Relaxed structures: I4/mmm In(001) on P6/mmm LaZn5(0001)

12 cells of In(001) on 5 of LaZn5(0001), with [110] along [1-100]; the film is strained by +0.2% and −3.6% in the plane and +3.9% along its normal. The learned potential PET-MAD placed the film on the substrate, for up to three pairs of terminations. DFT then relaxed up to 6 Å on each side of the interface, with the rest of the substrate held and the rest of the film rigid, and the same atoms of each slab alone.

The interface (In60La15Zn75), relaxed in r2SCAN+rVV10:
150
Lattice="0 9.3701 0 -13.5245 -4.685 0 0 0 35.84" pbc="T T F"
Zn -10.816 -3.117 6.781
Zn -8.115 -1.564 6.778
La -10.819 0.002 6.788
La -5.409 0.002 6.788
La 0.001 0.002 6.788
Zn -13.521 1.568 6.781
Zn -8.111 1.568 6.781
Zn -2.701 1.568 6.781
Zn -10.82 3.121 6.778
Zn -5.41 3.121 6.778
Zn 0 3.121 6.778
La -8.114 4.687 6.788
La -2.704 4.687 6.788
Zn -5.406 6.253 6.781
Zn -2.705 7.806 6.778
Zn -12.176 -2.344 8.868
Zn -9.467 -2.343 8.872
Zn -6.766 -2.344 8.868
Zn -8.124 0 8.867
Zn -2.714 0 8.867
Zn -12.172 2.342 8.872
Zn -9.471 2.341 8.868
Zn -6.762 2.342 8.872
Zn -4.061 2.341 8.868
Zn -1.352 2.342 8.872
Zn -10.829 4.685 8.867
Zn -5.419 4.685 8.867
Zn -0.009 4.685 8.867
Zn -4.057 7.027 8.872
Zn -1.356 7.026 8.868
Zn -10.822 -3.126 10.964
Zn -13.523 -1.562 10.964
Zn -8.113 -1.562 10.964
La -10.82 0.002 10.974
La -5.41 0.002 10.974
La 0 0.002 10.974
Zn -8.117 1.559 10.964
Zn -2.708 1.559 10.964
Zn -10.818 3.123 10.964
Zn -5.408 3.123 10.964
La -8.115 4.687 10.974
La -2.705 4.687 10.974
Zn -5.412 6.244 10.964
Zn -0.003 6.244 10.964
Zn -2.704 7.808 10.964
Zn -12.175 -2.342 13.046
Zn -9.465 -2.345 13.05
Zn -8.108 -0.001 13.048
Zn -9.466 2.342 13.04
Zn -6.763 2.342 13.047
Zn -6.761 7.026 13.045
Zn -4.054 7.026 13.047
Zn -2.7 0.007 13.059
Zn -12.18 2.349 13.055
Zn -4.053 2.346 13.05
Zn -1.359 2.352 13.064
Zn -10.832 4.684 13.057
Zn -5.401 4.685 13.055
Zn -0.004 4.692 13.06
Zn -1.346 7.036 13.058
Zn -10.82 -3.119 15.123
Zn -8.118 -1.551 15.126
Zn -13.522 -1.549 15.137
La -10.817 0 15.063
La -5.409 -0.006 15.076
La -0.013 0.006 15.111
Zn -8.113 1.566 15.127
Zn -10.82 3.103 15.124
Zn -5.404 3.103 15.126
La -8.112 4.682 15.069
La -2.692 4.705 15.112
Zn -5.402 6.25 15.127
Zn -2.715 7.823 15.13
Zn -13.506 1.57 15.162
Zn -2.718 1.582 15.159
Zn -9.443 -2.357 17.22
Zn -12.165 -2.329 17.231
Zn -8.118 0.016 17.227
Zn -6.773 2.343 17.236
Zn -9.448 2.355 17.227
Zn -10.852 4.652 17.189
Zn -5.378 4.653 17.191
Zn -6.788 7.006 17.22
Zn -4.065 7.06 17.239
Zn -1.383 7.055 17.248
Zn -13.473 0.015 17.267
Zn -2.757 0.013 17.256
Zn -12.154 2.342 17.272
Zn -4.071 2.354 17.263
Zn -1.32 2.371 17.252
In -10.681 0.019 18.467
In -5.572 0.025 18.489
In -8.101 4.666 18.483
In -0.075 0.036 18.59
In -2.641 4.712 18.6
In -10.75 -3.26 19.646
In -5.424 6.143 19.647
In -13.498 1.725 19.801
In -2.738 1.695 19.772
In -13.334 -1.447 19.948
In -10.387 2.947 19.938
In -2.915 7.927 19.928
In -8.125 -1.355 20.021
In -5.856 2.93 19.959
In -11.242 0.432 21.507
In -4.917 0.439 21.567
In -8.1 1.266 21.577
In -12.635 4.403 21.685
In -3.63 4.373 21.695
In -8.109 4.488 21.694
In -1.309 2.141 22.309
In -1.459 6.809 22.334
In -10.346 -2.51 22.359
In -5.988 6.865 22.351
In -12.672 -2.512 24.415
In -8.164 -2.512 24.415
In -10.418 -0.169 24.415
In -5.91 -0.169 24.415
In -1.402 -0.169 24.415
In -12.672 2.173 24.415
In -8.164 2.173 24.415
In -3.656 2.173 24.415
In -10.418 4.516 24.415
In -5.91 4.516 24.415
In -1.402 4.516 24.415
In -3.656 6.859 24.415
In -10.419 -2.517 26.82
In -12.673 -0.175 26.82
In -8.165 -0.175 26.82
In -3.657 -0.175 26.82
In -10.419 2.168 26.82
In -5.911 2.168 26.82
In -1.402 2.168 26.82
In -12.673 4.51 26.82
In -8.165 4.51 26.82
In -3.657 4.51 26.82
In -5.911 6.853 26.82
In -1.402 6.853 26.82
In -12.672 -2.513 29.239
In -8.164 -2.513 29.239
In -10.418 -0.17 29.239
In -5.91 -0.17 29.239
In -1.402 -0.17 29.239
In -12.672 2.172 29.239
In -8.164 2.172 29.239
In -3.656 2.172 29.239
In -10.418 4.515 29.239
In -5.91 4.515 29.239
In -1.402 4.515 29.239
In -3.656 6.857 29.239

The strained slab of I4/mmm In(001) alone (In60), relaxed in r2SCAN+rVV10:
60
Lattice="0 9.3701 0 -13.5245 -4.685 0 0 0 23.04" pbc="T T F"
In -12.647 -2.419 6.697
In -8.139 -2.419 6.697
In -10.393 -0.076 6.697
In -5.885 -0.076 6.697
In -1.377 -0.076 6.697
In -12.647 2.266 6.697
In -8.139 2.266 6.697
In -3.631 2.266 6.697
In -10.393 4.609 6.697
In -5.885 4.609 6.697
In -1.377 4.609 6.697
In -3.631 6.951 6.697
In -10.393 -2.421 9.116
In -12.647 -0.078 9.116
In -8.139 -0.078 9.116
In -3.631 -0.078 9.116
In -10.393 2.264 9.116
In -5.885 2.264 9.116
In -1.377 2.264 9.116
In -12.647 4.607 9.116
In -8.139 4.607 9.116
In -3.631 4.607 9.116
In -5.885 6.949 9.116
In -1.377 6.949 9.116
In -12.646 -2.42 11.519
In -8.138 -2.42 11.519
In -10.392 -0.077 11.519
In -5.884 -0.077 11.519
In -1.375 -0.077 11.519
In -12.646 2.265 11.519
In -8.138 2.266 11.519
In -3.63 2.265 11.519
In -10.392 4.608 11.519
In -5.884 4.608 11.519
In -1.375 4.608 11.519
In -3.63 6.951 11.519
In -10.392 -2.425 13.924
In -12.646 -0.083 13.924
In -8.138 -0.083 13.924
In -3.63 -0.083 13.924
In -10.392 2.26 13.924
In -5.884 2.26 13.924
In -1.376 2.26 13.924
In -12.646 4.602 13.924
In -8.138 4.602 13.924
In -3.63 4.602 13.924
In -5.884 6.945 13.924
In -1.376 6.945 13.924
In -12.646 -2.421 16.343
In -8.138 -2.421 16.343
In -10.392 -0.078 16.343
In -5.884 -0.078 16.343
In -1.375 -0.078 16.343
In -12.646 2.264 16.343
In -8.138 2.264 16.343
In -3.63 2.264 16.343
In -10.392 4.607 16.343
In -5.884 4.607 16.343
In -1.375 4.607 16.343
In -3.63 6.949 16.343

The interface (In60La15Zn75), relaxed in r2SCAN+rVV10:
150
Lattice="0 9.3701 0 -13.5245 -4.685 0 0 0 35.84" pbc="T T F"
Zn -12.172 -2.337 6.609
Zn -9.471 -2.345 6.61
Zn -6.762 -2.337 6.609
Zn -8.115 -0.002 6.61
Zn -2.705 -0.002 6.61
Zn -12.176 2.34 6.61
Zn -9.467 2.348 6.609
Zn -6.767 2.34 6.61
Zn -4.057 2.348 6.609
Zn -1.357 2.34 6.61
Zn -10.82 4.683 6.61
Zn -5.41 4.683 6.61
Zn 0 4.683 6.61
Zn -4.062 7.025 6.61
Zn -1.352 7.034 6.609
La -10.818 0.001 8.7
La -5.409 0.001 8.7
La 0.001 0.001 8.7
La -8.113 4.686 8.7
La -2.704 4.686 8.7
Zn -10.822 -3.123 8.775
Zn -8.114 -1.562 8.774
Zn -8.117 1.562 8.775
Zn -2.707 1.562 8.775
Zn -10.819 3.123 8.774
Zn -5.409 3.123 8.774
Zn 0.001 3.123 8.774
Zn -5.412 6.248 8.775
Zn -0.002 6.247 8.775
Zn -2.704 7.808 8.774
Zn -12.172 -2.341 10.822
Zn -9.466 -2.344 10.822
Zn -6.762 -2.341 10.822
Zn -8.114 0 10.821
Zn -2.705 0 10.821
Zn -12.171 2.341 10.822
Zn -9.467 2.344 10.822
Zn -6.761 2.341 10.822
Zn -4.057 2.344 10.822
Zn -1.351 2.341 10.822
Zn -10.819 4.685 10.821
Zn -5.41 4.685 10.821
Zn 0 4.685 10.821
Zn -4.056 7.026 10.822
Zn -1.352 7.029 10.822
Zn -10.82 -3.121 12.918
Zn -13.518 -1.561 12.913
Zn -8.113 -1.564 12.906
La -10.818 0.005 12.932
Zn -13.52 1.553 12.912
Zn -8.108 1.564 12.906
Zn -2.711 1.561 12.889
Zn -10.822 3.131 12.916
Zn -5.417 3.11 12.918
La -13.521 4.681 12.93
La -8.11 4.685 12.934
La -2.717 4.685 12.922
Zn -5.417 6.262 12.918
Zn -2.717 7.808 12.891
La -5.417 0.001 12.954
Zn -1.354 2.326 14.94
Zn -1.355 7.041 14.943
Zn -12.174 -2.353 15.016
Zn -9.465 -2.329 14.967
Zn -6.774 -2.316 15.016
Zn -8.126 0.004 14.997
Zn -2.703 -0.005 14.958
Zn -9.466 2.334 14.964
Zn -6.775 2.32 15.015
Zn -4.055 2.318 14.983
Zn -12.176 2.354 15.012
Zn -10.755 4.683 15.021
Zn -5.407 4.687 14.981
Zn -0.081 4.687 15.005
Zn -4.054 7.05 14.988
La -11.093 0.003 16.958
La -5.425 0.004 17.042
Zn -2.58 1.467 17.018
La -13.323 4.683 16.971
La -2.805 4.677 17.03
Zn -2.574 7.901 17.035
Zn -10.622 -3.078 17.11
Zn -8.319 -1.451 17.101
Zn -8.324 1.455 17.101
Zn -5.374 3.033 17.059
Zn -0.2 3.049 17.095
Zn -10.61 3.087 17.113
La -7.952 4.692 17.051
Zn -5.368 6.339 17.064
Zn -0.211 6.317 17.103
In -5.305 4.666 19.372
In -12.131 -2.332 19.502
In -7.224 -2.194 19.463
In -3.237 2.123 19.522
In -7.293 2.221 19.481
In -12.085 2.309 19.48
In -10.218 4.699 19.505
In -0.525 4.69 19.481
In -3.242 7.181 19.533
In -9.603 -0.018 19.828
In -0.833 -0.065 20.039
In -5.316 0.014 20.315
In -7.735 4.728 21.321
In -2.955 4.624 21.385
In -9.813 -2.412 21.993
In -12.014 -0.009 21.98
In -9.774 2.401 21.953
In -0.811 2.409 22.036
In -0.811 6.874 22.036
In -5.39 2.619 22.13
In -12.06 4.637 22.107
In -5.28 6.739 22.132
In -7.615 -0.018 22.21
In -3.028 -0.03 22.216
In -12.077 -2.369 24.465
In -7.569 -2.369 24.465
In -9.823 -0.027 24.465
In -5.314 -0.027 24.465
In -0.806 -0.027 24.465
In -12.077 2.316 24.465
In -7.569 2.316 24.465
In -3.061 2.316 24.465
In -9.823 4.658 24.465
In -5.314 4.658 24.465
In -0.806 4.658 24.465
In -3.061 7.001 24.465
In -9.823 -2.375 26.87
In -12.077 -0.032 26.87
In -7.569 -0.032 26.87
In -3.061 -0.032 26.87
In -9.823 2.31 26.87
In -5.315 2.31 26.87
In -0.807 2.31 26.87
In -12.077 4.653 26.87
In -7.569 4.653 26.87
In -3.061 4.653 26.87
In -5.315 6.995 26.87
In -0.807 6.995 26.87
In -12.077 -2.37 29.289
In -7.569 -2.37 29.289
In -9.823 -0.028 29.289
In -5.314 -0.028 29.289
In -0.806 -0.028 29.289
In -12.077 2.315 29.289
In -7.569 2.315 29.289
In -3.06 2.315 29.289
In -9.823 4.657 29.289
In -5.314 4.657 29.289
In -0.806 4.657 29.289
In -3.06 7 29.289
